Relaxed structures: amorphous As27Si8Se35Te30

A learned potential made each cell by melting and quenching, and DFT then relaxed it at 0 K.

A cell of the glass, with its volume free (As26Se34Si8Te29), relaxed in r2SCAN+rVV10:
97
Lattice="14.454 0 0 0 14.454 0 0 0 14.454" pbc="T T T"
Te 0.765 6.166 0.224
Te 5.012 10.228 0.197
Se 6.868 3.058 0.338
As 14.442 0.016 0.544
Se 4.83 6.227 0.539
As 8.953 0.08 0.6
As 12.177 1.061 0.6
As 12.666 5.691 0.555
As 11.271 7.845 0.663
Te 6.884 8.426 1.175
Se 1.08 2.005 1.439
Se 10.998 13.578 1.427
Si 6.112 4.796 1.643
Se 1.482 9.65 1.777
Te 7.385 12.911 1.968
Se 8.181 5.75 2.132
As 3.815 9.225 2.295
Te 5.323 0.228 2.408
As 1.046 5.135 2.634
Te 8.911 9.872 2.636
Te 10.509 3.13 2.691
Se 14.316 13.465 2.75
As 13.071 5.723 3.058
Si 0.784 0.974 3.452
Se 13.104 8.128 3.528
Te 4.917 3.849 3.669
Si 0.878 8.565 3.678
Se 4.194 11.21 3.664
As 6.714 1.872 3.924
As 8.774 4.538 4.141
Se 2.16 6.723 4.062
Te 10.326 0.965 4.403
As 7.377 9.119 4.624
Se 2.598 0.498 4.744
Se 14.106 2.369 4.873
Se 10.393 6.196 4.868
Te 11.041 12.121 5.421
Se 1.043 9.914 5.543
Si 3.282 10.354 5.562
Te 5.983 0.338 5.931
Si 1.465 1.853 6.194
Te 9.155 7.981 6.233
Se 7.365 11.012 6.189
Se 13.925 5.822 6.38
Se 4.508 8.567 6.396
As 12.656 13.896 6.524
Te 10.887 2.691 6.582
Se 2.645 3.764 6.664
As 12.014 10.244 7.015
Se 3.735 11.895 7.197
As 7.588 3.511 7.422
Si 5.483 10.384 7.385
Se 6.102 5.513 7.572
Si 1.042 4.98 7.806
As 9.168 13.927 7.95
Se 1.093 0.601 8.08
As 5.986 1.733 8.121
Te 13.628 12.01 8.066
As 11.292 0.71 8.252
Te 12.654 6.98 8.263
Se 2.313 6.705 8.646
As 10.079 10.246 8.671
Te 10.56 5.05 8.829
Te 7.169 7.094 9.219
Se 14.347 3.787 9.364
As 7.747 0.765 9.623
As 1.787 2.337 9.656
Se 8.409 3.288 9.67
Se 10.077 12.455 9.66
Te 6.092 10.183 9.821
Te 5.662 13.058 10.068
Se 11.399 9.173 10.422
As 4.644 4.381 10.537
Se 0.309 10.356 10.674
Si 1.996 6.555 10.893
As 1.726 12.224 11.219
Se 14.304 13.809 11.298
Te 11.429 5.036 11.493
Se 5.178 2.253 11.578
Se 14.335 7.059 11.611
Te 6.214 6.129 11.752
Se 3.265 8.212 11.759
As 1.128 1.293 11.902
Se 2.631 4.573 11.86
As 11.43 10.862 12.209
As 11.857 1.092 12.566
As 1.074 8.999 12.552
Te 9.163 13.535 12.611
Se 13.75 2.68 12.651
Te 9.995 3.04 12.684
Te 6.063 13.247 12.793
Te 9.601 7.519 13.176
Te 9.035 10.468 13.176
Se 1.962 11.657 13.539
Te 3.451 13.824 13.814
Te 4.515 2.421 14.002
Te 12.85 9.697 14.082

A cell of the glass, with its volume free (As28Se36Si8Te31), relaxed in r2SCAN+rVV10:
103
Lattice="14.8475 0 0 0 14.8475 0 0 0 14.8475" pbc="T T T"
As 2.372 14.622 0.11
Si 9.669 2.856 0.215
Te 2.03 5.015 0.187
Se 10.308 9.393 0.209
Se 10.529 13.253 0.171
Se 0.488 1.281 0.255
Se 11.747 1.926 0.267
Te 13.592 11.428 0.328
As 0.862 9.849 0.382
Si 9.229 11.391 0.461
Se 3.932 1.616 0.678
Se 4.622 11.306 0.762
As 11.65 5.736 1.041
Si 2.013 2.726 1.169
Se 6.117 5.201 1.508
As 12.883 3.583 1.564
Se 14.701 8.283 1.915
As 9.228 14.134 2.018
Se 3.516 7.86 2.239
Se 8.656 2.801 2.277
As 8.38 5.193 2.275
Se 6.881 8.827 2.342
Si 4.781 9.784 2.43
Se 1.984 13.509 2.369
Se 8.315 11.906 2.481
Si 4.058 12.605 2.576
Si 5.556 7.007 2.746
Se 5.63 14.225 2.919
As 13.662 11.8 2.952
Se 1.579 2.831 3.406
Se 11.201 14.292 3.366
As 0.308 9.854 3.677
Se 11.696 10.546 3.655
As 3.404 4.339 3.928
Te 12.88 3.104 4.192
Se 4.199 11.015 4.246
As 4.052 0.527 4.393
Se 13.014 7.001 4.378
Te 5.347 2.763 4.794
Te 8.015 5.62 5.032
Se 5.569 6.461 4.984
Te 8.772 8.624 5.065
As 13.154 9.297 5.13
Te 10.29 0.058 5.633
Te 10.536 2.894 5.609
Te 2.127 7.533 5.563
As 11.396 6.09 5.925
As 2.121 4.936 6.041
Te 8.18 11.412 6.229
Te 13.665 13.389 6.186
Se 4.847 14.152 6.343
Te 1.38 12.431 6.506
As 2.169 1.644 6.748
Te 10.481 8.164 7.192
Te 14.489 1.854 7.378
Te 6.531 9.659 7.59
Se 3.789 4.796 7.742
As 2.888 14.295 7.723
Se 12.836 5.512 7.792
Te 7.949 2.017 7.937
Te 0.719 7.994 7.878
As 9.348 12.728 8.233
As 2.804 2.894 8.84
As 0.479 3.852 8.901
Te 12.865 13.971 8.913
As 11.532 11.668 8.965
As 11.403 4.122 9.186
Se 9.408 5.508 9.347
Se 2.628 8.883 9.298
Te 5.586 11.57 9.307
Se 6.483 3.103 9.695
Te 1.856 11.368 9.726
As 9.264 0.628 9.774
Se 5.756 6.991 10.176
As 8.033 12.1 10.285
Te 1.06 14.517 10.458
Te 13.292 7.183 10.71
Se 7.346 14.428 10.733
Te 9.744 9.136 10.923
As 8.143 4.277 11
Te 14.32 3.053 11.218
Se 2.148 5.566 11.17
As 12.371 4.838 11.366
As 9.715 2.422 11.491
Te 11.07 11.77 11.547
Si 4.283 6.168 11.711
Te 3.253 0.614 11.839
As 6.089 8.624 11.962
Te 12.185 14.513 11.957
Te 4.666 13.116 12.319
Te 2.512 11.4 12.468
Se 5.04 4.228 12.633
Te 14.634 13.375 12.741
As 2.619 3.799 12.765
Se 4.098 7.921 13.141
Se 0.567 8.678 13.147
As 13.075 8.102 13.189
Si 8.893 9.261 13.236
Te 8.204 1.599 13.47
Se 7.56 7.452 13.484
Se 7.711 11.222 13.618
Se 13.457 5.988 14.345
Se 9.869 5.018 14.369

A cell of the glass, with its volume free (As26Se34Si8Te29), relaxed in r2SCAN+rVV10:
97
Lattice="14.5371 0 0 0 14.5371 0 0 0 14.5371" pbc="T T T"
Se 4.388 12.582 0.141
As 7.253 6.064 0.403
Se 2.938 2.033 0.477
As 7.452 9.751 0.649
Se 2.312 8.969 0.843
Si 0.073 9.472 0.937
Se 13.24 7.608 1.073
Se 8.563 1.823 1.346
Si 5.021 1.963 1.389
Te 5.748 7.906 1.525
Se 14.119 1.952 1.754
Se 9.367 9.379 2.055
Se 8.795 5.608 2.227
Si 3.949 13.24 2.249
Si 1.707 1.39 2.281
Se 5.531 3.93 2.444
Si 7.82 3.561 2.538
Se 1.396 5.466 2.572
Se 1.741 13.673 2.661
Se 14.407 10.839 2.759
Si 13.912 6.437 2.905
Se 5.385 0.321 2.968
Se 12.266 4.856 3.237
Te 10.828 12.586 3.171
As 8.768 10.985 3.722
As 12.597 9.614 3.769
Te 4.527 11.292 3.792
As 13.488 2.925 3.923
Se 2.565 2.345 4.174
As 1.063 4.142 4.576
Se 14.037 7.833 4.693
Se 7.889 3.158 4.833
As 10.173 2.467 5.227
Se 4.18 5.982 5.354
Se 13.503 14.226 5.379
Te 6.738 8.862 5.548
Si 11.743 12.757 5.482
Te 8.769 0.35 5.827
As 6.586 6.201 5.792
Te 9.472 9.473 5.795
Se 12.49 10.638 6.001
Te 3.953 12.538 6.189
Se 2.799 9.079 6.726
Te 4.866 2.217 7.044
Se 10.331 13.332 7.191
Te 12.986 3.153 7.344
Se 6.232 13.138 7.316
Te 1.357 1.293 7.426
Se 10.438 3.467 7.398
As 3.445 6.857 7.455
As 13.354 0.559 7.671
Se 12.186 7.363 7.747
As 14.427 8.429 7.695
Te 0.95 6.037 7.803
As 4.547 10.304 7.815
Se 6.819 5.95 8.126
As 0.819 11.527 8.836
Te 7.03 2.005 8.894
As 3.638 3.674 8.92
Te 8.065 9.69 8.995
As 5.374 14.359 9.252
Te 5.826 8.123 9.605
As 11.188 7.821 9.826
Te 3.283 11.717 9.755
As 2.104 1.899 9.887
Se 0.205 9.407 9.876
Te 11.467 10.389 10.358
Te 0.015 3.376 10.577
As 5.483 3.482 10.651
Te 14.361 13.155 10.683
Te 2.95 6.243 10.843
Se 11.36 1.474 10.863
Te 9.048 5.521 11.137
Se 12.836 6.762 11.272
As 8.764 12.712 11.326
Te 6.161 12.853 11.325
As 9.021 10.231 11.359
Te 8.917 1.536 11.603
Se 4.483 1.793 11.971
Te 1.937 13.774 12.321
Si 11.026 6.207 12.541
As 4.963 6.603 12.546
Te 4.997 9.324 12.519
Se 0.768 3.664 12.977
As 2.286 9.618 13.007
As 1.522 5.979 13.067
Te 12.312 0.859 13.166
As 8.91 3.75 13.16
As 8.108 7.971 13.515
Se 14.066 10.329 13.488
Te 11.721 12.715 13.51
Se 10.485 8.062 13.798
Te 6.457 1.548 13.898
Te 11.421 4.124 13.874
Te 8.994 12.846 13.945
As 2.008 11.826 14.147
Se 3.6 5.71 14.304

A cell of the glass, with its volume free (As28Se36Si8Te31), relaxed in r2SCAN+rVV10:
103
Lattice="14.7842 0 0 0 14.7842 0 0 0 14.7842" pbc="T T T"
Te 14.112 1.663 0.212
Se 1.32 6.301 0.514
Se 4.745 5.172 0.631
As 8.539 7.964 0.815
As 1.31 8.728 0.776
Se 8.298 4.466 0.871
Se 8.538 10.38 0.934
Te 11.19 1.909 1.022
Si 12.708 9.354 1.815
Se 3.487 8.628 1.856
As 1.659 14.458 1.933
Te 8.402 2.162 2.052
Si 6.517 5.356 2.051
As 3.129 6.203 2.116
Te 2.729 12.054 2.142
As 5.289 12.695 2.099
Se 11.249 7.695 2.397
Se 11.967 11.465 2.361
Se 2.649 2.766 2.586
Se 6.999 7.527 2.637
As 0.258 3.122 2.692
Si 9.765 11.052 2.735
Se 14.755 9.269 2.793
Te 11.742 4.039 2.95
Se 8.836 13.145 3.092
Te 5.379 0.275 3.344
Te 14.396 14.15 3.637
Se 5.762 11.043 3.818
As 2.802 0.726 3.883
Se 6.191 4.323 4.031
Te 0.284 5.61 4.094
As 8.771 4.339 4.193
As 11.567 6.452 4.515
Si 7.773 11.799 4.625
As 14.657 1.764 4.739
Se 9.243 10.055 4.73
Se 11.276 0.572 4.817
As 12.316 2.664 5.187
As 2.669 7.841 5.363
Se 9.452 6.479 5.554
As 5.198 7.392 5.574
Te 2.817 10.469 5.59
As 9.055 0.957 5.766
As 5.157 13.523 6.119
Se 2.915 3.648 6.221
Te 13.351 7.498 6.171
Se 9.171 3.28 6.32
Te 13.216 11.376 6.257
Si 1.185 5.152 6.374
Se 7.43 12.768 6.641
Te 5.395 1.185 7.052
Te 5.847 9.25 7.33
Te 5.673 5.566 7.41
Te 0.937 11.334 7.366
Se 1.798 7.095 7.472
Se 12.209 9.375 7.514
Se 14.549 4.014 7.775
Se 1.539 0.601 7.945
Se 10.769 13.114 7.855
Si 1.718 2.856 8.02
As 7.551 7.303 7.99
As 12.89 14.268 8.104
As 9.432 0.333 8.211
Se 4.175 12.8 8.308
Te 11.56 1.7 8.8
As 3.782 0.256 8.982
Se 2.914 3.622 9.815
Se 12.122 6.143 9.807
Te 9.705 9.46 10.087
Te 3.801 9.329 10.247
Te 7.27 1.769 10.424
As 7.272 7.76 10.442
As 0.924 12.834 10.423
Se 13.513 13.773 10.452
Te 4.664 6.841 10.868
Te 0.331 10.241 10.968
Se 12.483 10.162 11.001
Se 14.087 2.906 11.142
Si 1.317 3.957 11.447
Si 13.343 5.077 11.432
Se 4.882 13.045 11.435
Te 8.574 5.703 11.477
Se 0.622 6.116 11.587
As 10.887 7.006 11.711
As 6.311 11.127 11.727
Te 5.94 3.557 12.089
Se 10.934 0.36 12.337
As 3.918 1.841 12.374
Te 8.439 12.507 12.457
Te 8.899 1.885 12.712
As 9.563 10.166 12.655
Te 1.513 14.154 12.67
Te 2.627 9.936 12.779
Se 11.956 5.224 13.191
As 11.947 10.965 13.181
Se 2.404 3.442 13.376
Te 6.825 7.862 13.566
As 3.77 13.109 13.566
Te 5.347 10.207 14.072
Se 12.646 8.912 14.342
Te 4.713 0.623 14.543
Te 13.394 13.804 14.454
As 10.784 14.223 14.535

A cell of the glass, with its volume free (As26Se34Si8Te29), relaxed in r2SCAN+rVV10:
97
Lattice="14.4177 0 0 0 14.4177 0 0 0 14.4177" pbc="T T T"
Se 8.39 10.043 0.025
Te 9.199 2.775 0.409
Te 1.406 14.394 0.43
Se 5.49 4.623 0.535
Te 3.391 12.39 0.538
Se 4.432 8.374 0.568
Se 12.573 9.51 0.565
Te 10.322 0.261 1.401
As 8.2 12.057 1.388
As 13.729 13.142 1.377
Se 12.83 0.952 1.495
Si 5.432 6.625 1.647
As 0.28 9.945 1.658
Se 1.921 4.124 1.798
Se 0.959 7.633 1.92
As 11.326 5.97 1.971
Se 7.631 7.063 2.029
Te 6.874 0.936 2.361
Si 3.108 8.231 2.447
As 3.133 2.287 2.865
Te 10.419 11.992 2.865
Se 9.967 4.239 3.013
Te 6.357 11.293 3.11
As 5.153 13.671 3.438
As 7.788 5.17 3.616
Se 4.199 6.579 3.581
Te 10.749 7.934 3.615
Te 3.118 10.403 3.764
As 13.692 10.246 3.95
Te 14.205 12.817 3.953
Se 1.19 1.707 4.167
Te 13.48 4.603 4.221
Te 9.544 0.768 4.487
Te 4.482 3.427 4.853
As 12.843 7.032 5.052
Se 1.191 9.559 5.241
Se 7.319 8.487 5.469
As 2.334 0.152 5.628
As 8.656 6.481 5.609
As 5.978 14.079 5.735
Te 12.146 0.732 5.796
Te 8.344 2.748 5.839
Te 1.035 5.257 5.979
Te 11.114 10.8 6.199
As 4.346 1.424 6.456
Te 4.521 12.096 6.81
Se 3.807 7.4 6.869
Te 11.622 6.203 7.213
Te 8.694 11.617 7.164
Se 7.065 5.575 7.295
Se 0.931 0.783 7.542
As 6.149 7.78 7.519
Te 11.565 2.511 7.815
As 9.485 14.059 7.882
As 13.952 5.503 8.218
Se 11.987 9.554 8.316
As 6.891 2.303 8.63
Te 0.535 7.869 8.928
Se 0.283 11.7 8.949
Se 3.887 13.293 8.989
Si 1.607 13.57 9.002
As 3.088 7.229 9.172
Te 7.251 14.21 9.26
As 8.604 9.014 9.509
As 12.585 0.793 9.557
Se 10.952 13.44 9.662
Se 8.602 3.427 9.935
Se 3.972 3.94 9.854
Te 3.662 9.665 9.982
As 10.624 10.393 10.121
Se 0.64 3.218 10.516
As 5.38 2.148 10.642
As 7.089 10.636 10.686
Te 6.226 6.677 10.887
Se 12.062 5.391 10.97
Se 8.67 7.297 11.204
Si 0.231 12.125 11.216
Se 1.31 14.147 11.212
Si 2.512 3.864 11.622
Se 11.792 8.857 11.599
Se 11.836 1.737 11.659
Si 13.158 3.569 11.807
As 5.477 9.11 11.808
As 7.228 3.347 11.886
Se 12.639 12.432 12.315
Se 0.907 10.261 12.404
Te 4.385 12.241 12.429
Se 8.624 11.332 12.463
Te 8.22 1.002 12.797
Se 2.429 5.775 12.882
Si 13.083 10.255 12.883
Se 3.372 2.375 13.145
As 12.572 6.311 13.157
Se 13.391 4.128 13.982
Te 10.111 6.468 14.158
Te 5.955 14.166 14.175
Si 3.297 4.289 14.413

A cell of the glass, with its volume free (As28Se36Si8Te31), relaxed in r2SCAN+rVV10:
103
Lattice="14.7463 0 0 0 14.7463 0 0 0 14.7463" pbc="T T T"
Se 1.987 11.918 0.433
As 10.047 11.916 0.458
Te 13.748 9.246 0.627
As 9.628 4.889 0.719
As 3.711 5.196 0.739
Te 8.092 2.748 0.835
As 1.808 6.86 0.778
Se 10.629 14.227 0.777
Te 1.831 3.377 0.949
Te 3.363 8.943 1.045
Te 2.274 14.442 1.062
As 14.441 11.789 1.2
Si 7.633 10.085 1.737
Te 12.53 2.76 1.858
Se 9.244 8.468 1.938
Se 8.376 12.169 2.223
Te 14.623 14.671 2.499
Se 6.903 5.592 2.578
Te 12.477 6.661 2.928
Se 5.256 1.699 3.09
As 4.517 5.667 3.124
Te 12.007 10.752 3.238
Se 4.808 12.803 3.228
Se 6.153 9.361 3.33
Si 7.65 7.604 3.352
Se 2.631 9.352 3.495
Se 11.48 4.4 3.553
As 14.672 10.904 3.569
Se 1.86 3.304 3.726
Si 4.084 3.452 3.943
As 3.647 0.006 3.96
As 1.965 7.115 4.125
Se 8.894 0.372 4.396
Te 0.672 13.178 4.724
Te 14.179 7.29 5.006
As 6.094 12.789 5.341
As 9.692 12.97 5.276
As 10.824 1.279 5.425
Se 8.63 7.381 5.394
As 8.978 9.78 5.46
Se 11.905 13.877 5.554
Te 11.565 10.172 5.917
Se 4.675 14.484 6.268
Te 4.565 3.557 6.495
Se 8.775 4.307 6.534
Te 5.302 6.209 6.464
Se 13.502 3.458 6.58
Te 2.79 7.484 6.622
Te 0.376 9.734 6.848
Se 1.507 1.3 6.94
As 1.15 3.671 6.859
Te 4.727 11.535 7.169
Se 11.48 6.606 7.291
Te 7.479 2.268 7.444
Se 5.925 9.278 7.623
Te 8.832 13.229 7.821
Te 9.926 1.035 8.048
Te 8.354 9.988 8.007
Si 12.838 4.958 8.124
Si 9.899 5.272 8.312
As 13.693 12.291 8.593
Si 0.525 0.646 8.912
Se 2.021 13.676 9.206
Se 13.158 14.585 9.197
As 1.425 4.155 9.282
Se 14.542 5.93 9.278
Te 1.465 9.81 9.418
Se 11.313 3.861 9.459
Se 11.871 11.017 9.564
Te 8.543 6.559 9.982
As 4.134 2.317 10.229
Te 5.866 0.339 10.272
Te 4.342 6.214 10.346
Se 0.205 2.377 10.362
As 0.612 12.084 10.422
As 5.914 4.111 10.453
Te 5.577 11.416 11.098
Se 9.635 13.922 11.346
Si 10.985 12.056 11.401
As 4.308 13.562 11.815
As 9.608 5.053 11.87
Se 9.377 10.515 11.873
As 11.691 6.447 11.953
Se 11.044 0.933 12.051
Te 3.648 9.573 12.225
Te 5.681 7.692 12.335
As 3.297 1.773 12.484
Te 14.409 9.043 12.711
Se 6.3 4.29 12.834
Te 1.694 7.102 12.857
Se 12.648 12.44 12.916
Se 2.3 3.838 12.99
As 7.347 2.119 13.115
Te 13.262 4.821 13.254
As 8.18 11.985 13.431
As 8.698 6.376 13.726
Si 12.07 14.527 13.764
Se 10.765 7.642 13.854
Se 5.185 13.89 14.076
As 5.156 1.567 14.167
Se 13.853 0.979 14.288
As 11.308 3.413 14.349
Se 6.723 10.226 14.402
